Relaxed structures: Fm-3m Ag(111) on P2/c MgWO4(010)

10 cells of Ag(111) on 3 of MgWO4(010), with [1-21] along [001]; the film is strained by −1.8% and −3.3% in the plane and +2.2% along its normal. The learned potential PET-MAD placed the film on the substrate, for up to three pairs of terminations. DFT then relaxed up to 6 Å on each side of the interface, with the rest of the substrate held and the rest of the film rigid, and the same atoms of each slab alone.

The interface (Ag50Mg24O96W24), relaxed in r2SCAN+rVV10:
194
Lattice="0.0375 4.9075 0 -13.974 0 0 0 0 48" pbc="T T F"
O -10.507 2.796 7.3
O -5.849 2.796 7.3
O -1.191 2.796 7.3
O -12.739 4.578 7.296
O -8.081 4.578 7.296
O -3.423 4.578 7.296
Mg -9.313 1.234 7.845
Mg -4.655 1.234 7.845
Mg 0.003 1.234 7.845
W -11.625 3.686 8.359
W -6.967 3.686 8.359
W -2.309 3.686 8.359
O -10.621 0.274 8.879
O -5.963 0.274 8.879
O -1.305 0.274 8.879
O -12.662 2.193 8.88
O -8.004 2.193 8.88
O -3.346 2.193 8.88
O -10.602 2.739 10.063
O -5.944 2.739 10.063
O -1.286 2.739 10.063
O -12.637 4.63 10.059
O -7.979 4.63 10.059
O -3.321 4.63 10.059
W -11.635 1.23 10.53
W -6.977 1.23 10.53
W -2.319 1.23 10.53
Mg -9.288 3.682 11.322
Mg -4.63 3.682 11.322
Mg 0.028 3.682 11.322
O -10.448 0.475 11.632
O -5.79 0.475 11.632
O -1.132 0.475 11.632
O -12.828 1.978 11.63
O -8.17 1.978 11.63
O -3.512 1.978 11.63
O -10.42 2.936 12.991
O -5.762 2.936 12.991
O -1.104 2.936 12.991
O -12.813 4.426 12.991
O -8.155 4.426 12.991
O -3.497 4.426 12.991
Mg -9.307 1.227 13.268
Mg -4.649 1.227 13.268
Mg 0.009 1.227 13.268
W -11.617 3.681 14.1
W -6.959 3.681 14.1
W -2.301 3.681 14.1
O -10.629 0.318 14.527
O -5.971 0.318 14.527
O -1.313 0.318 14.527
O -12.642 2.136 14.527
O -7.984 2.136 14.527
O -3.326 2.136 14.527
O -10.61 2.771 15.738
O -5.952 2.771 15.738
O -1.294 2.771 15.738
O -12.624 4.59 15.738
O -7.966 4.59 15.738
O -3.308 4.59 15.738
W -11.636 1.227 16.166
W -6.978 1.227 16.166
W -2.32 1.227 16.166
Mg -9.288 3.681 16.997
Mg -4.63 3.681 16.997
Mg 0.028 3.681 16.997
O -10.439 0.482 17.275
O -5.781 0.482 17.275
O -1.123 0.482 17.275
O -12.832 1.972 17.275
O -8.174 1.972 17.275
O -3.516 1.972 17.275
O -10.42 2.936 18.642
O -5.762 2.936 18.642
O -1.104 2.936 18.642
O -12.813 4.426 18.642
O -8.155 4.426 18.642
O -3.497 4.426 18.642
Mg -9.307 1.227 18.919
Mg -4.649 1.227 18.919
Mg 0.009 1.227 18.919
W -11.617 3.681 19.751
W -6.959 3.681 19.751
W -2.301 3.681 19.751
O -10.629 0.318 20.178
O -5.971 0.318 20.178
O -1.313 0.318 20.178
O -12.642 2.136 20.178
O -7.984 2.136 20.178
O -3.326 2.136 20.178
O -10.61 2.771 21.389
O -5.952 2.771 21.389
O -1.294 2.771 21.389
O -12.624 4.59 21.389
O -7.966 4.59 21.389
O -3.308 4.59 21.389
W -11.636 1.227 21.817
W -6.978 1.227 21.817
W -2.32 1.227 21.817
Mg -9.288 3.681 22.649
Mg -4.63 3.681 22.649
Mg 0.028 3.681 22.649
O -10.439 0.482 22.926
O -5.781 0.482 22.926
O -1.123 0.482 22.926
O -12.832 1.972 22.926
O -8.174 1.972 22.926
O -3.516 1.972 22.926
O -10.425 2.939 24.305
O -5.771 2.935 24.302
O -1.11 2.938 24.302
O -12.804 4.429 24.302
O -8.15 4.424 24.305
O -3.492 4.426 24.302
Mg -9.306 1.228 24.588
Mg -4.649 1.227 24.589
Mg 0.01 1.229 24.589
W -11.614 3.688 25.41
W -6.96 3.678 25.41
W -2.3 3.682 25.408
O -5.971 0.3 25.849
O -1.313 0.306 25.849
O -12.642 2.158 25.85
O -3.326 2.152 25.849
O -10.628 0.312 25.852
O -7.985 2.146 25.852
O -5.933 2.746 27.054
O -10.589 2.756 27.062
O -1.278 2.751 27.056
O -12.643 4.622 27.054
O -7.987 4.611 27.062
O -3.324 4.616 27.056
W -11.637 1.236 27.514
W -6.978 1.224 27.513
W -2.32 1.23 27.517
Mg -9.288 3.685 28.217
Mg -4.628 3.681 28.185
Mg 0.026 3.688 28.185
O -10.519 0.394 28.619
O -5.846 0.381 28.607
O -1.188 0.393 28.612
O -12.767 2.081 28.608
O -8.093 2.068 28.62
O -3.451 2.067 28.612
Ag -11.406 0.013 31.145
Ag -5.819 0.014 31.135
Ag -12.792 2.483 31.127
Ag -7.206 2.489 31.136
Ag -8.62 0.02 31.213
Ag -3.032 0.016 31.203
Ag -0.234 0.021 31.171
Ag -9.991 2.489 31.206
Ag -4.402 2.481 31.164
Ag -1.606 2.491 31.195
Ag -11.394 1.65 33.546
Ag -5.804 1.651 33.534
Ag -12.765 4.108 33.547
Ag -8.59 1.659 33.572
Ag -3.005 1.658 33.568
Ag -0.206 1.656 33.555
Ag -9.977 4.116 33.588
Ag -7.174 4.111 33.566
Ag -4.389 4.112 33.566
Ag -1.588 4.117 33.588
Ag -12.779 0.836 35.955
Ag -9.984 0.836 35.955
Ag -7.189 0.836 35.955
Ag -4.394 0.836 35.955
Ag -1.599 0.836 35.955
Ag -11.362 3.29 35.955
Ag -8.568 3.29 35.955
Ag -5.773 3.29 35.955
Ag -2.978 3.29 35.955
Ag -0.183 3.29 35.955
Ag -11.383 0.009 38.354
Ag -8.589 0.009 38.354
Ag -5.794 0.009 38.354
Ag -2.999 0.009 38.354
Ag -0.204 0.009 38.354
Ag -12.762 2.463 38.354
Ag -9.967 2.463 38.354
Ag -7.173 2.463 38.354
Ag -4.378 2.463 38.354
Ag -1.583 2.463 38.354
Ag -11.369 1.644 40.768
Ag -8.574 1.644 40.768
Ag -5.779 1.644 40.768
Ag -2.985 1.644 40.768
Ag -0.19 1.644 40.768
Ag -12.748 4.098 40.768
Ag -9.953 4.098 40.768
Ag -7.158 4.098 40.768
Ag -4.363 4.098 40.768
Ag -1.569 4.098 40.768

The strained slab of Fm-3m Ag(111) alone (Ag50), relaxed in r2SCAN+rVV10:
50
Lattice="0.0375 4.9075 0 -13.974 0 0 0 0 23.04" pbc="T T F"
Ag -11.409 0.05 6.706
Ag -8.614 0.049 6.709
Ag -5.819 0.048 6.705
Ag -3.025 0.048 6.708
Ag -0.231 0.049 6.707
Ag -12.789 2.504 6.704
Ag -9.994 2.504 6.712
Ag -7.198 2.502 6.707
Ag -4.403 2.503 6.708
Ag -1.609 2.502 6.709
Ag -11.386 1.669 9.128
Ag -8.59 1.668 9.128
Ag -5.795 1.668 9.128
Ag -3 1.668 9.13
Ag -0.206 1.669 9.127
Ag -12.764 4.123 9.126
Ag -9.969 4.122 9.128
Ag -7.174 4.121 9.126
Ag -4.38 4.122 9.127
Ag -1.585 4.122 9.128
Ag -12.777 0.828 11.524
Ag -9.982 0.828 11.524
Ag -7.187 0.828 11.524
Ag -4.393 0.828 11.524
Ag -1.598 0.828 11.524
Ag -11.361 3.282 11.524
Ag -8.566 3.282 11.524
Ag -5.771 3.282 11.524
Ag -2.976 3.282 11.524
Ag -0.182 3.282 11.524
Ag -11.382 0.001 13.923
Ag -8.587 0.001 13.923
Ag -5.792 0.001 13.923
Ag -2.997 0.001 13.923
Ag -0.203 0.001 13.923
Ag -12.761 2.455 13.923
Ag -9.966 2.455 13.923
Ag -7.171 2.455 13.923
Ag -4.376 2.455 13.923
Ag -1.581 2.455 13.923
Ag -11.367 1.636 16.336
Ag -8.573 1.636 16.336
Ag -5.778 1.636 16.336
Ag -2.983 1.636 16.336
Ag -0.188 1.636 16.336
Ag -12.746 4.09 16.336
Ag -9.951 4.09 16.336
Ag -7.156 4.09 16.336
Ag -4.362 4.09 16.336
Ag -1.567 4.09 16.336
